Relaxed structures from a DFT study of an adatom of W on free-standing monolayer WSi2N4

They can include metastable forms and reference structures, such as a clean host or a free molecule. Learned potentials proposed many of the starting structures, and made any amorphous part.

A slab (N144Si72W37, charge +1, net moment 5 μB), relaxed in HSE06:
253
Lattice="17.3367 0 0 -8.6683 15.014 0 0 0 23" pbc="T T F"
N 1.445 0.834 6.931
N 4.335 0.834 6.932
N 7.224 0.835 6.936
N 10.113 0.835 6.936
N 13.002 0.835 6.936
N 15.891 0.834 6.932
N -0.001 3.337 6.932
N 2.89 3.337 6.932
N 5.779 3.337 6.935
N 8.668 3.337 6.937
N 11.558 3.337 6.937
N 14.447 3.337 6.935
N -1.445 5.839 6.936
N 1.445 5.84 6.933
N 4.335 5.839 6.936
N 7.224 5.839 6.937
N 10.113 5.839 6.937
N 13.002 5.839 6.937
N -2.89 8.341 6.936
N 0 8.341 6.935
N 2.89 8.341 6.935
N 5.779 8.341 6.936
N 8.669 8.341 6.937
N 11.558 8.341 6.937
N -4.334 10.843 6.936
N -1.445 10.843 6.935
N 1.445 10.844 6.935
N 4.334 10.843 6.935
N 7.224 10.843 6.936
N 10.113 10.843 6.936
N -5.778 13.345 6.932
N -2.888 13.345 6.933
N 0 13.346 6.935
N 2.889 13.346 6.935
N 5.778 13.345 6.933
N 8.668 13.345 6.932
Si -0.001 1.669 7.413
Si 2.89 1.669 7.413
Si 5.78 1.669 7.419
Si 8.669 1.669 7.422
Si 11.557 1.669 7.422
Si 14.446 1.669 7.419
Si -1.446 4.171 7.419
Si 1.445 4.172 7.415
Si 4.335 4.171 7.419
Si 7.224 4.171 7.422
Si 10.113 4.171 7.423
Si 13.002 4.171 7.422
Si -2.89 6.673 7.422
Si 0 6.674 7.42
Si 2.89 6.674 7.42
Si 5.78 6.673 7.422
Si 8.669 6.673 7.423
Si 11.557 6.673 7.423
Si -4.334 9.175 7.422
Si -1.445 9.175 7.421
Si 1.445 9.176 7.421
Si 4.334 9.175 7.421
Si 7.224 9.175 7.422
Si 10.113 9.174 7.422
Si -5.779 11.676 7.419
Si -2.889 11.677 7.42
Si 0 11.678 7.421
Si 2.889 11.678 7.421
Si 5.778 11.677 7.42
Si 8.668 11.676 7.419
Si -7.224 14.179 7.413
Si -4.333 14.179 7.415
Si -1.444 14.18 7.42
Si 1.445 14.18 7.421
Si 4.333 14.18 7.42
Si 7.222 14.179 7.415
N -0.001 1.669 9.152
N 2.891 1.669 9.152
N 5.778 1.67 9.158
N 8.668 1.669 9.16
N 11.558 1.669 9.16
N 14.448 1.67 9.158
N -1.446 4.169 9.158
N 1.445 4.172 9.154
N 4.335 4.169 9.158
N 7.223 4.17 9.16
N 10.113 4.171 9.161
N 13.003 4.17 9.16
N -2.89 6.672 9.16
N 0 6.673 9.158
N 2.89 6.673 9.158
N 5.779 6.672 9.16
N 8.668 6.673 9.161
N 11.558 6.673 9.161
N -4.335 9.175 9.16
N -1.445 9.175 9.159
N 1.445 9.175 9.158
N 4.335 9.175 9.159
N 7.225 9.175 9.16
N 10.113 9.176 9.16
N -5.781 11.678 9.158
N -2.89 11.678 9.158
N 0 11.678 9.158
N 2.89 11.678 9.158
N 5.779 11.678 9.158
N 8.67 11.678 9.158
N -7.224 14.178 9.152
N -4.333 14.179 9.154
N -1.445 14.18 9.158
N 1.445 14.181 9.159
N 4.334 14.18 9.158
N 7.223 14.179 9.154
W 2.891 -0.001 10.389
W 5.78 0 10.398
W 8.668 0 10.4
W 11.558 0 10.4
W 14.446 0 10.398
W 17.335 -0.001 10.389
W -1.445 2.503 10.399
W 1.445 2.505 10.388
W 4.335 2.503 10.399
W 7.224 2.503 10.401
W 10.113 2.503 10.402
W 13.002 2.502 10.401
W -2.89 5.005 10.402
W 0 5.005 10.398
W 2.89 5.005 10.398
W 5.779 5.005 10.402
W 8.668 5.005 10.402
W 11.558 5.005 10.402
W -4.334 7.507 10.402
W -1.445 7.507 10.4
W 1.445 7.507 10.399
W 4.334 7.507 10.4
W 7.224 7.507 10.402
W 10.113 7.507 10.402
W -5.779 10.009 10.402
W -2.889 10.009 10.4
W 0 10.009 10.4
W 2.889 10.009 10.4
W 5.779 10.009 10.4
W 8.668 10.009 10.402
W -7.224 12.511 10.399
W -4.334 12.511 10.398
W -1.445 12.512 10.399
W 1.445 12.512 10.4
W 4.334 12.512 10.399
W 7.223 12.511 10.398
N 0.016 1.659 11.638
N 2.874 1.659 11.638
N 5.776 1.666 11.644
N 8.668 1.668 11.644
N 11.558 1.668 11.644
N 14.45 1.666 11.644
N -1.442 4.169 11.644
N 1.445 4.167 11.638
N 4.331 4.169 11.644
N 7.222 4.17 11.645
N 10.113 4.17 11.645
N 13.004 4.17 11.645
N -2.889 6.673 11.644
N 0 6.672 11.642
N 2.889 6.672 11.642
N 5.778 6.673 11.644
N 8.668 6.673 11.645
N 11.558 6.673 11.645
N -4.334 9.176 11.644
N -1.445 9.175 11.642
N 1.445 9.175 11.642
N 4.334 9.175 11.642
N 7.223 9.176 11.644
N 10.113 9.177 11.645
N -5.779 11.681 11.644
N -2.89 11.679 11.642
N 0 11.678 11.642
N 2.89 11.678 11.642
N 5.78 11.679 11.642
N 8.668 11.681 11.644
N -7.224 14.198 11.638
N -4.338 14.182 11.638
N -1.446 14.18 11.642
N 1.445 14.18 11.642
N 4.336 14.18 11.642
N 7.227 14.182 11.638
Si -0.042 1.692 13.341
Si 2.931 1.692 13.341
Si -7.224 14.132 13.341
Si 5.792 1.672 13.374
Si 8.672 1.669 13.377
Si 11.555 1.669 13.377
Si 14.434 1.672 13.374
Si -1.454 4.181 13.375
Si 1.445 4.181 13.363
Si 4.344 4.181 13.375
Si 7.228 4.173 13.378
Si 10.113 4.171 13.379
Si 12.998 4.173 13.378
Si -2.892 6.675 13.377
Si -0.001 6.677 13.374
Si 2.89 6.677 13.374
Si 5.781 6.675 13.377
Si 8.669 6.673 13.379
Si 11.557 6.673 13.379
Si -4.333 9.172 13.377
Si -1.444 9.176 13.376
Si 1.445 9.177 13.375
Si 4.334 9.176 13.376
Si 7.223 9.172 13.377
Si 10.113 9.17 13.378
Si -5.775 11.664 13.374
Si -2.887 11.675 13.374
Si 0.001 11.677 13.375
Si 2.888 11.677 13.375
Si 5.776 11.675 13.374
Si 8.665 11.664 13.374
Si -4.325 14.175 13.363
Si -1.441 14.179 13.374
Si 1.445 14.179 13.376
Si 4.33 14.179 13.374
Si 7.215 14.175 13.363
N 1.445 0.834 13.935
N 4.334 0.834 13.872
N 7.225 0.833 13.871
N 10.113 0.833 13.869
N 13.001 0.833 13.871
N 15.893 0.834 13.872
N 0.001 3.336 13.872
N 2.889 3.336 13.872
N 5.779 3.337 13.872
N 8.669 3.336 13.87
N 11.558 3.336 13.87
N 14.447 3.337 13.872
N -1.444 5.841 13.871
N 1.445 5.838 13.868
N 4.334 5.841 13.871
N 7.223 5.839 13.87
N 10.113 5.839 13.87
N 13.003 5.839 13.87
N -2.889 8.342 13.869
N 0 8.341 13.868
N 2.889 8.341 13.868
N 5.778 8.342 13.869
N 8.668 8.341 13.87
N 11.558 8.341 13.87
N -4.332 10.843 13.871
N -1.444 10.844 13.868
N 1.445 10.844 13.867
N 4.334 10.844 13.868
N 7.222 10.843 13.871
N 10.113 10.843 13.872
N -5.779 13.347 13.872
N -2.891 13.347 13.868
N 0 13.345 13.868
N 2.89 13.345 13.868
N 5.78 13.347 13.868
N 8.668 13.347 13.872
W 1.444 0.837 16.069

A slab (N144Si72W37, net moment 6 μB), relaxed in HSE06:
253
Lattice="17.3367 0 0 -8.6683 15.014 0 0 0 23" pbc="T T F"
N 15.892 0.841 6.432
N 5.773 13.342 6.432
N 8.674 13.342 6.432
N 1.444 0.834 6.454
N 4.333 0.835 6.456
N 7.223 0.835 6.455
N 10.114 0.835 6.456
N 13.003 0.834 6.454
N 0 3.339 6.452
N 2.889 3.336 6.456
N 5.779 3.337 6.455
N 8.668 3.337 6.455
N 11.558 3.336 6.456
N 14.447 3.339 6.452
N -1.445 5.84 6.451
N 1.445 5.839 6.454
N 4.335 5.838 6.455
N 7.223 5.839 6.455
N 10.112 5.838 6.455
N 13.002 5.839 6.454
N -2.89 8.341 6.451
N 0 8.341 6.451
N 2.89 8.341 6.454
N 5.779 8.342 6.456
N 8.668 8.342 6.456
N 11.557 8.341 6.454
N -4.333 10.843 6.451
N -1.445 10.843 6.451
N 1.443 10.843 6.451
N 4.333 10.842 6.452
N 7.223 10.844 6.454
N 10.114 10.842 6.452
N -5.777 13.345 6.452
N -2.889 13.346 6.454
N 0 13.346 6.454
N 2.887 13.345 6.452
Si -0.002 1.669 6.944
Si 2.888 1.667 6.949
Si 5.778 1.669 6.948
Si 8.669 1.669 6.948
Si 11.559 1.667 6.949
Si 14.449 1.669 6.944
Si -1.445 4.172 6.944
Si 1.444 4.171 6.947
Si 4.334 4.17 6.948
Si 7.223 4.171 6.948
Si 10.113 4.17 6.948
Si 13.003 4.171 6.947
Si -2.89 6.673 6.945
Si 0 6.673 6.945
Si 2.89 6.673 6.947
Si 5.779 6.673 6.948
Si 8.668 6.673 6.948
Si 11.557 6.673 6.947
Si -4.334 9.175 6.945
Si -1.445 9.175 6.944
Si 1.444 9.175 6.945
Si 4.334 9.175 6.947
Si 7.223 9.177 6.949
Si 10.113 9.175 6.947
Si -5.778 11.677 6.944
Si -2.889 11.677 6.945
Si 0 11.677 6.945
Si 2.888 11.677 6.944
Si 5.777 11.679 6.944
Si 8.67 11.679 6.944
Si -7.224 14.178 6.944
Si -4.334 14.18 6.947
Si -1.445 14.18 6.947
Si 1.445 14.18 6.947
Si 4.334 14.178 6.944
Si 7.223 14.18 6.905
N 7.223 14.18 8.628
N -0.004 1.675 8.679
N 2.886 1.666 8.684
N 5.778 1.669 8.682
N 8.669 1.669 8.682
N 11.561 1.666 8.684
N 14.451 1.675 8.679
N -1.445 4.176 8.678
N 1.444 4.171 8.682
N 4.334 4.17 8.682
N 7.224 4.171 8.682
N 10.113 4.17 8.682
N 13.003 4.171 8.682
N -2.89 6.675 8.679
N 0 6.675 8.679
N 2.889 6.673 8.68
N 5.78 6.674 8.682
N 8.667 6.674 8.682
N 11.558 6.673 8.68
N -4.333 9.174 8.679
N -1.445 9.175 8.678
N 1.443 9.174 8.679
N 4.333 9.175 8.682
N 7.223 9.18 8.684
N 10.114 9.175 8.682
N -5.775 11.675 8.678
N -2.888 11.677 8.679
N -0.002 11.677 8.679
N 2.885 11.675 8.678
N 5.771 11.678 8.679
N 8.676 11.678 8.679
N -7.22 14.174 8.679
N -4.334 14.179 8.682
N -1.445 14.18 8.68
N 1.445 14.179 8.682
N 4.33 14.174 8.679
W 5.779 0 9.922
W 8.668 0 9.922
W -1.445 2.509 9.919
W 1.439 2.503 9.923
W 4.331 2.5 9.924
W 7.223 2.502 9.924
W 10.116 2.5 9.924
W 13.008 2.503 9.923
W -2.889 5.008 9.92
W 0 5.008 9.92
W 2.889 5.005 9.922
W 5.778 5.005 9.924
W 8.669 5.005 9.924
W 11.558 5.005 9.922
W -4.334 7.507 9.921
W -1.445 7.508 9.921
W 1.444 7.507 9.921
W 4.334 7.507 9.922
W 7.223 7.511 9.924
W 10.113 7.507 9.922
W -5.776 10.008 9.92
W -2.889 10.009 9.921
W -0.001 10.009 9.921
W 2.887 10.008 9.92
W 5.775 10.014 9.923
W 8.672 10.014 9.923
W -7.218 12.509 9.919
W -4.332 12.51 9.92
W -1.445 12.511 9.921
W 1.442 12.51 9.92
W 4.329 12.509 9.919
W 7.224 12.534 9.91
W -5.781 15.009 9.923
W 2.892 15.009 9.923
W 5.798 15.003 9.91
W 8.649 15.003 9.91
N 7.224 14.18 11.041
N -0.013 1.662 11.16
N 2.883 1.664 11.164
N 5.778 1.667 11.164
N 8.669 1.667 11.164
N 11.564 1.664 11.163
N 14.46 1.662 11.16
N -1.445 4.175 11.159
N 1.444 4.172 11.16
N 4.333 4.17 11.164
N 7.223 4.171 11.165
N 10.114 4.17 11.164
N 13.003 4.172 11.16
N -2.889 6.674 11.163
N 0 6.674 11.163
N 2.889 6.673 11.163
N 5.779 6.674 11.164
N 8.668 6.674 11.164
N 11.558 6.673 11.163
N -4.333 9.175 11.163
N -1.445 9.175 11.163
N 1.443 9.175 11.163
N 4.332 9.175 11.16
N 7.224 9.183 11.163
N 10.115 9.175 11.16
N -5.775 11.675 11.159
N -2.888 11.677 11.163
N -0.001 11.677 11.163
N 2.885 11.675 11.159
N 5.777 11.692 11.16
N 8.67 11.692 11.16
N -7.235 14.171 11.16
N -4.333 14.179 11.16
N -1.445 14.18 11.163
N 1.444 14.179 11.16
N 4.346 14.171 11.16
Si -0.02 1.641 12.897
Si 14.467 1.641 12.897
Si 2.88 1.663 12.898
Si 5.776 1.667 12.898
Si 8.671 1.667 12.898
Si 11.567 1.663 12.898
Si -1.445 4.163 12.895
Si 1.44 4.165 12.894
Si 4.332 4.169 12.898
Si 7.223 4.171 12.899
Si 10.115 4.169 12.898
Si 13.007 4.165 12.894
Si -2.889 6.671 12.897
Si 0 6.671 12.897
Si 2.889 6.673 12.897
Si 5.779 6.676 12.898
Si 8.668 6.676 12.898
Si 11.558 6.673 12.897
Si -4.336 9.177 12.897
Si -1.445 9.175 12.897
Si 1.446 9.177 12.897
Si 4.337 9.182 12.894
Si 7.224 9.186 12.898
Si 10.11 9.182 12.894
Si -5.786 11.681 12.895
Si -2.891 11.678 12.897
Si 0.002 11.678 12.897
Si 2.896 11.681 12.895
Si 5.792 11.709 12.897
Si 8.655 11.709 12.897
Si -7.257 14.176 12.897
Si -4.342 14.179 12.894
Si -1.445 14.18 12.897
Si 1.452 14.179 12.894
Si 4.368 14.176 12.897
N 1.437 0.829 13.393
N 4.33 0.833 13.389
N 7.224 0.834 13.391
N 10.117 0.833 13.389
N 13.01 0.829 13.393
N -0.001 3.327 13.379
N 2.887 3.333 13.389
N 5.778 3.336 13.392
N 8.669 3.336 13.392
N 11.56 3.333 13.389
N 14.448 3.327 13.379
N -1.445 5.835 13.389
N 1.444 5.836 13.389
N 4.334 5.839 13.391
N 7.224 5.84 13.392
N 10.113 5.839 13.391
N 13.003 5.836 13.389
N -2.89 8.341 13.39
N 0.001 8.341 13.39
N 2.892 8.343 13.389
N 5.78 8.345 13.389
N 8.667 8.345 13.389
N 11.555 8.343 13.389
N -4.337 10.845 13.389
N -1.445 10.844 13.39
N 1.448 10.845 13.389
N 4.342 10.848 13.379
N 10.105 10.848 13.379
N 7.224 10.853 13.393
N -5.787 13.35 13.379
N -2.892 13.347 13.389
N 0.002 13.347 13.389
N 2.897 13.35 13.379
N 15.892 0.846 13.463
N 5.769 13.34 13.463
N 8.678 13.34 13.463
Si 7.224 14.18 14.073
W 7.224 14.182 16.568

A slab (N144Si72W37, net moment 6 μB), relaxed in HSE06:
253
Lattice="17.3367 0 0 -8.6683 15.014 0 0 0 23" pbc="T T F"
N 1.444 0.834 6.429
N 4.334 0.834 6.429
N 7.223 0.834 6.429
N 10.113 0.834 6.429
N 13.002 0.834 6.429
N 15.892 0.834 6.43
N 0 3.337 6.429
N 2.889 3.337 6.429
N 5.779 3.337 6.429
N 8.668 3.337 6.429
N 11.558 3.337 6.429
N 14.447 3.337 6.429
N -1.445 5.839 6.429
N 1.444 5.839 6.429
N 4.334 5.839 6.429
N 7.223 5.839 6.429
N 10.113 5.839 6.429
N 13.002 5.839 6.429
N -2.89 8.341 6.429
N 0 8.341 6.429
N 2.889 8.341 6.429
N 5.779 8.341 6.429
N 8.668 8.341 6.429
N 11.558 8.341 6.429
N -4.334 10.844 6.429
N -1.445 10.844 6.429
N 1.445 10.844 6.429
N 4.334 10.844 6.429
N 7.223 10.844 6.429
N 10.113 10.844 6.429
N -5.779 13.346 6.429
N -2.89 13.346 6.429
N 0 13.346 6.429
N 2.889 13.346 6.429
N 5.779 13.346 6.429
N 8.668 13.346 6.429
Si 0 1.668 6.923
Si 2.889 1.668 6.923
Si 5.779 1.668 6.922
Si 8.668 1.668 6.922
Si 11.558 1.668 6.923
Si 14.447 1.668 6.923
Si -1.445 4.171 6.923
Si 1.445 4.171 6.923
Si 4.334 4.171 6.922
Si 7.223 4.171 6.922
Si 10.113 4.171 6.922
Si 13.002 4.171 6.923
Si -2.89 6.673 6.923
Si 0 6.673 6.923
Si 2.889 6.673 6.922
Si 5.779 6.673 6.922
Si 8.668 6.673 6.922
Si 11.558 6.673 6.922
Si -4.334 9.175 6.923
Si -1.445 9.175 6.923
Si 1.445 9.175 6.923
Si 4.334 9.175 6.922
Si 7.223 9.175 6.922
Si 10.113 9.175 6.922
Si -5.779 11.678 6.923
Si -2.89 11.678 6.923
Si 0 11.678 6.923
Si 2.889 11.678 6.923
Si 5.779 11.678 6.923
Si 8.668 11.678 6.923
Si -7.224 14.18 6.923
Si -4.334 14.18 6.923
Si -1.445 14.18 6.923
Si 1.445 14.18 6.923
Si 4.334 14.18 6.923
Si 7.223 14.18 6.923
N 0 1.668 8.656
N 2.889 1.668 8.656
N 5.779 1.668 8.656
N 8.668 1.668 8.656
N 11.558 1.668 8.656
N 14.447 1.668 8.656
N -1.445 4.171 8.656
N 1.445 4.171 8.656
N 4.334 4.171 8.656
N 7.223 4.171 8.656
N 10.113 4.171 8.656
N 13.002 4.171 8.656
N -2.89 6.673 8.656
N 0 6.673 8.656
N 2.889 6.673 8.656
N 5.779 6.673 8.656
N 8.668 6.673 8.656
N 11.558 6.673 8.656
N -4.334 9.175 8.656
N -1.445 9.175 8.656
N 1.445 9.175 8.656
N 4.334 9.175 8.656
N 7.223 9.175 8.656
N 10.113 9.175 8.656
N -5.779 11.678 8.656
N -2.89 11.678 8.656
N 0 11.678 8.656
N 2.889 11.678 8.656
N 5.779 11.678 8.656
N 8.668 11.678 8.656
N -7.224 14.18 8.656
N -4.334 14.18 8.656
N -1.445 14.18 8.656
N 1.445 14.18 8.656
N 4.334 14.18 8.656
N 7.223 14.18 8.656
W 0 0 9.898
W 2.889 0 9.898
W 5.779 0 9.898
W 8.668 0 9.898
W 11.557 0 9.898
W 14.447 0 9.898
W -1.445 2.503 9.898
W 1.445 2.503 9.898
W 4.334 2.503 9.898
W 7.223 2.503 9.898
W 10.113 2.503 9.898
W 13.002 2.503 9.898
W -2.89 5.005 9.898
W 0 5.005 9.898
W 2.889 5.005 9.898
W 5.779 5.005 9.898
W 8.668 5.005 9.898
W 11.557 5.005 9.898
W -4.334 7.507 9.898
W -1.445 7.507 9.898
W 1.445 7.507 9.898
W 4.334 7.507 9.898
W 7.223 7.507 9.898
W 10.113 7.507 9.898
W -5.779 10.009 9.898
W -2.89 10.009 9.898
W 0 10.009 9.898
W 2.889 10.009 9.898
W 5.779 10.009 9.898
W 8.668 10.009 9.898
W -7.224 12.512 9.898
W -4.334 12.512 9.898
W -1.445 12.512 9.898
W 1.444 12.512 9.898
W 4.334 12.512 9.898
W 7.223 12.512 9.898
N -0.001 1.668 11.141
N 2.889 1.668 11.14
N 5.779 1.668 11.14
N 8.668 1.668 11.14
N 11.557 1.668 11.14
N 14.448 1.668 11.141
N -1.445 4.171 11.14
N 1.445 4.171 11.14
N 4.334 4.171 11.14
N 7.223 4.171 11.14
N 10.113 4.171 11.14
N 13.002 4.171 11.14
N -2.89 6.673 11.14
N 0 6.673 11.14
N 2.889 6.673 11.14
N 5.779 6.673 11.14
N 8.668 6.673 11.14
N 11.557 6.673 11.14
N -4.334 9.175 11.14
N -1.445 9.175 11.14
N 1.445 9.175 11.14
N 4.334 9.175 11.14
N 7.223 9.175 11.14
N 10.113 9.175 11.14
N -5.779 11.678 11.14
N -2.89 11.678 11.14
N 0 11.678 11.14
N 2.889 11.678 11.14
N 5.779 11.678 11.14
N 8.668 11.678 11.14
N -7.224 14.18 11.14
N -4.334 14.18 11.14
N -1.445 14.18 11.14
N 1.444 14.18 11.14
N 4.334 14.18 11.14
N 7.223 14.181 11.141
Si 0.003 1.67 12.874
Si 2.89 1.669 12.874
Si 5.779 1.668 12.874
Si 8.668 1.668 12.874
Si 11.556 1.669 12.874
Si 14.444 1.67 12.874
Si -1.445 4.172 12.874
Si 1.445 4.172 12.874
Si 4.334 4.171 12.874
Si 7.223 4.171 12.874
Si 10.113 4.171 12.874
Si 13.001 4.172 12.874
Si -2.89 6.673 12.874
Si 0 6.673 12.874
Si 2.889 6.673 12.874
Si 5.779 6.673 12.874
Si 8.668 6.673 12.874
Si 11.557 6.673 12.874
Si -4.334 9.175 12.874
Si -1.445 9.175 12.874
Si 1.444 9.175 12.874
Si 4.334 9.175 12.874
Si 7.223 9.175 12.874
Si 10.113 9.175 12.874
Si -5.779 11.677 12.874
Si -2.89 11.678 12.874
Si 0 11.678 12.874
Si 2.889 11.678 12.874
Si 5.778 11.677 12.874
Si 8.668 11.677 12.874
Si -7.223 14.18 12.874
Si -4.334 14.18 12.874
Si -1.445 14.18 12.874
Si 1.444 14.18 12.874
Si 4.333 14.18 12.874
Si 7.223 14.176 12.874
N 1.445 0.834 13.367
N 4.334 0.834 13.367
N 7.223 0.834 13.367
N 10.112 0.834 13.367
N 13.001 0.834 13.367
N 15.892 0.834 13.368
N 0 3.337 13.367
N 2.89 3.337 13.367
N 5.779 3.337 13.367
N 8.668 3.337 13.367
N 11.557 3.337 13.367
N 14.447 3.337 13.367
N -1.445 5.839 13.367
N 1.445 5.839 13.367
N 4.334 5.839 13.367
N 7.223 5.839 13.367
N 10.113 5.839 13.367
N 13.002 5.839 13.367
N -2.89 8.341 13.367
N 0 8.341 13.367
N 2.889 8.341 13.367
N 5.779 8.341 13.367
N 8.668 8.341 13.367
N 11.558 8.341 13.367
N -4.334 10.844 13.367
N -1.445 10.844 13.367
N 1.444 10.844 13.367
N 4.334 10.843 13.367
N 7.223 10.843 13.367
N 10.113 10.843 13.367
N -5.779 13.346 13.367
N -2.89 13.346 13.367
N 0 13.346 13.367
N 2.889 13.346 13.367
N 5.778 13.345 13.367
N 8.669 13.345 13.367
W 15.958 0.833 16.571

A slab (N144Si72W37, net moment 6 μB), relaxed in HSE06:
253
Lattice="17.3367 0 0 -8.6683 15.014 0 0 0 23" pbc="T T F"
N 1.445 0.834 6.455
N 4.334 0.834 6.455
N 7.224 0.834 6.454
N 10.113 0.834 6.454
N 13.003 0.834 6.454
N 15.892 0.834 6.455
N 0 3.337 6.455
N 2.889 3.337 6.455
N 5.779 3.337 6.454
N 8.668 3.337 6.454
N 11.558 3.337 6.454
N 14.447 3.337 6.454
N -1.445 5.839 6.454
N 1.445 5.839 6.454
N 4.334 5.839 6.454
N 7.224 5.839 6.454
N 10.113 5.839 6.454
N 13.003 5.839 6.454
N -2.889 8.341 6.454
N 0 8.341 6.454
N 2.889 8.341 6.454
N 5.779 8.341 6.454
N 8.668 8.341 6.454
N 11.558 8.341 6.454
N -4.334 10.844 6.454
N -1.445 10.844 6.454
N 1.445 10.844 6.454
N 4.334 10.844 6.454
N 7.224 10.844 6.454
N 10.113 10.844 6.454
N -5.779 13.346 6.455
N -2.889 13.346 6.454
N 0 13.346 6.454
N 2.889 13.346 6.454
N 5.779 13.346 6.454
N 8.668 13.346 6.455
Si 0 1.669 6.948
Si 2.889 1.669 6.948
Si 5.779 1.669 6.948
Si 8.668 1.669 6.948
Si 11.558 1.669 6.948
Si 14.447 1.669 6.948
Si -1.445 4.171 6.948
Si 1.445 4.171 6.948
Si 4.334 4.171 6.948
Si 7.224 4.171 6.948
Si 10.113 4.171 6.948
Si 13.003 4.171 6.948
Si -2.889 6.673 6.948
Si 0 6.673 6.948
Si 2.889 6.673 6.948
Si 5.779 6.673 6.948
Si 8.668 6.673 6.948
Si 11.558 6.673 6.948
Si -4.334 9.176 6.948
Si -1.445 9.176 6.948
Si 1.445 9.176 6.948
Si 4.334 9.176 6.948
Si 7.224 9.176 6.948
Si 10.113 9.176 6.948
Si -5.779 11.678 6.948
Si -2.889 11.678 6.948
Si 0 11.678 6.948
Si 2.889 11.678 6.948
Si 5.779 11.678 6.948
Si 8.668 11.678 6.948
Si -7.224 14.18 6.948
Si -4.334 14.18 6.948
Si -1.445 14.18 6.948
Si 1.445 14.18 6.948
Si 4.334 14.18 6.948
Si 7.224 14.18 6.948
N 0 1.669 8.682
N 2.889 1.669 8.682
N 5.779 1.669 8.681
N 8.668 1.669 8.681
N 11.558 1.669 8.681
N 14.447 1.669 8.681
N -1.445 4.171 8.681
N 1.445 4.171 8.681
N 4.334 4.171 8.681
N 7.224 4.171 8.681
N 10.113 4.171 8.681
N 13.003 4.171 8.681
N -2.889 6.673 8.681
N 0 6.673 8.681
N 2.889 6.673 8.681
N 5.779 6.673 8.681
N 8.668 6.673 8.681
N 11.558 6.673 8.681
N -4.334 9.176 8.681
N -1.445 9.176 8.681
N 1.445 9.175 8.681
N 4.334 9.176 8.681
N 7.224 9.176 8.681
N 10.113 9.176 8.681
N -5.779 11.678 8.681
N -2.889 11.678 8.681
N 0 11.678 8.681
N 2.889 11.678 8.681
N 5.779 11.678 8.681
N 8.668 11.678 8.681
N -7.224 14.18 8.682
N -4.334 14.18 8.681
N -1.445 14.18 8.681
N 1.445 14.18 8.681
N 4.334 14.18 8.681
N 7.224 14.18 8.681
W 0 0 9.924
W 2.89 0 9.924
W 5.779 0 9.923
W 8.668 0 9.923
W 11.558 0 9.923
W 14.447 0 9.923
W -1.445 2.503 9.924
W 1.445 2.503 9.924
W 4.334 2.503 9.924
W 7.224 2.503 9.923
W 10.113 2.503 9.923
W 13.002 2.503 9.923
W -2.889 5.005 9.923
W 0 5.005 9.923
W 2.89 5.005 9.923
W 5.779 5.005 9.923
W 8.668 5.005 9.923
W 11.558 5.005 9.923
W -4.334 7.507 9.923
W -1.445 7.507 9.923
W 1.445 7.507 9.923
W 4.334 7.507 9.923
W 7.224 7.507 9.923
W 10.113 7.507 9.923
W -5.779 10.01 9.923
W -2.889 10.01 9.923
W 0 10.01 9.923
W 2.889 10.01 9.923
W 5.779 10.01 9.923
W 8.668 10.01 9.923
W -7.224 12.512 9.924
W -4.334 12.512 9.923
W -1.445 12.512 9.923
W 1.445 12.512 9.923
W 4.334 12.512 9.923
W 7.224 12.512 9.923
N 0.001 1.668 11.166
N 2.889 1.668 11.166
N 5.779 1.669 11.166
N 8.668 1.669 11.165
N 11.558 1.669 11.165
N 14.447 1.669 11.166
N -1.445 4.171 11.166
N 1.445 4.171 11.165
N 4.334 4.171 11.166
N 7.224 4.171 11.165
N 10.113 4.171 11.165
N 13.002 4.171 11.165
N -2.889 6.673 11.165
N 0 6.673 11.165
N 2.889 6.673 11.165
N 5.779 6.673 11.165
N 8.668 6.673 11.165
N 11.558 6.673 11.165
N -4.334 9.175 11.165
N -1.445 9.176 11.165
N 1.445 9.176 11.165
N 4.334 9.176 11.165
N 7.224 9.175 11.165
N 10.113 9.175 11.165
N -5.779 11.678 11.166
N -2.889 11.678 11.165
N 0 11.678 11.165
N 2.889 11.678 11.165
N 5.779 11.678 11.165
N 8.668 11.678 11.166
N -7.224 14.181 11.166
N -4.334 14.18 11.165
N -1.445 14.18 11.165
N 1.445 14.18 11.165
N 4.334 14.18 11.165
N 7.224 14.18 11.165
Si -0.004 1.671 12.899
Si 2.893 1.671 12.899
Si 5.78 1.669 12.899
Si 8.669 1.669 12.899
Si 11.558 1.669 12.899
Si 14.446 1.669 12.899
Si -1.446 4.172 12.899
Si 1.445 4.172 12.899
Si 4.335 4.172 12.899
Si 7.224 4.171 12.899
Si 10.113 4.171 12.899
Si 13.002 4.171 12.899
Si -2.89 6.673 12.899
Si 0 6.673 12.899
Si 2.89 6.673 12.899
Si 5.779 6.673 12.899
Si 8.668 6.673 12.899
Si 11.558 6.673 12.899
Si -4.334 9.175 12.899
Si -1.445 9.176 12.899
Si 1.445 9.176 12.899
Si 4.334 9.176 12.899
Si 7.224 9.175 12.899
Si 10.113 9.175 12.899
Si -5.778 11.677 12.899
Si -2.889 11.678 12.899
Si 0 11.678 12.899
Si 2.889 11.678 12.899
Si 5.779 11.678 12.899
Si 8.668 11.677 12.899
Si -7.224 14.176 12.899
Si -4.333 14.18 12.899
Si -1.444 14.18 12.899
Si 1.445 14.18 12.899
Si 4.334 14.18 12.899
Si 7.223 14.18 12.899
N 1.445 0.834 13.394
N 4.335 0.834 13.392
N 7.224 0.834 13.392
N 10.113 0.834 13.392
N 13.002 0.834 13.392
N 15.891 0.834 13.392
N 0 3.338 13.392
N 2.89 3.338 13.392
N 5.779 3.337 13.392
N 8.668 3.337 13.392
N 11.558 3.337 13.392
N 14.447 3.337 13.392
N -1.445 5.84 13.392
N 1.445 5.839 13.392
N 4.334 5.84 13.392
N 7.224 5.839 13.392
N 10.113 5.839 13.392
N 13.002 5.839 13.392
N -2.889 8.341 13.392
N 0 8.342 13.392
N 2.889 8.342 13.392
N 5.779 8.341 13.392
N 8.668 8.341 13.392
N 11.558 8.341 13.392
N -4.334 10.843 13.392
N -1.445 10.844 13.392
N 1.445 10.844 13.392
N 4.334 10.844 13.392
N 7.223 10.843 13.392
N 10.113 10.843 13.392
N -5.778 13.345 13.392
N -2.889 13.346 13.392
N 0 13.346 13.392
N 2.889 13.346 13.392
N 5.779 13.346 13.392
N 8.668 13.345 13.392
W 1.434 0.807 16.546
